Computed properties of Sr2CaPt7Al2 (R-3m)

The starting structure is a guess, made by putting other elements into another crystal's structure, and relaxing or resizing it with learned potentials.

How was it computed?
r2SCAN: meta-GGA DFT (our DFT code), gave the structure
PBEsol: plane-wave DFT (our DFT code), relaxed for itself
PET-OMAD-S: machine-learned potential, relaxed for itself
BEEF-vdW: plane-wave DFT (VASP), relaxed for itself

Computing times, on virtual CPUs of a shared AMD EPYC server
Method | k-points | One run
r2SCAN (our DFT code) | 7×7×7 | 2 min on 2 CPUs
r2SCAN (VASP) | 7×7×7 | not given
PBEsol (our DFT code) | 7×7×7 | 72 s on 1 CPU
BEEF-vdW (VASP) | 7×7×7 | not given
r2SCAN+SOC (our DFT code) | 7×7×7 | 3 min on 4 CPUs
PET-OMAD-S | n/a | under 1 s on 1 CPU
One run is the wall time to compute the 12-atom cell from scratch, at fixed geometry with those k-points, plus any analysis of its bands, orbitals and charges, which differs between methods.

BEEF-vdW is a GGA with nonlocal correlation for dispersion forces, fitted with surface chemistry in mind. The density of states is a broadened average over interpolated bands, and can be 20% or more from the value at the Fermi level itself.

Where are the atoms?
The crystal is trigonal (R-3m). Its primitive cell in extended XYZ format, in Å:
12
Lattice="2.7934 4.8383 0 -2.7934 4.8383 0 0 -3.2255 8.4014" pbc="T T T"
Al 0 0 8.389
Al 0 6.451 0.013
Ca 0 0 0
Sr 0 0 3.532
Sr 0 6.451 4.869
Pt 0 3.226 4.201
Pt 1.39 2.423 1.904
Pt -1.39 4.028 6.498
Pt 0 4.83 1.904
Pt 0 1.621 6.498
Pt -1.39 2.423 1.904
Pt 1.39 4.028 6.498

What does the calculation predict?
Property | Method and value
Formation energy (eV/atom) | r2SCAN gives −1.046, PBEsol gives −0.941, PET-OMAD-S gives −0.940, BEEF-vdW gives −0.952
Bulk modulus (GPa) | PBEsol gives 135, PET-OMAD-S gives 127
Density of states within 0.4 eV of E_F (states/eV per atom) | r2SCAN gives 0.38, PBEsol gives 0.40, BEEF-vdW gives 0.40
Shear modulus (GPa) | PBEsol gives 61, PET-OMAD-S gives 54

What is known of its stability?
At 0 K, PBEsol finds no imaginary vibration at the zone centre.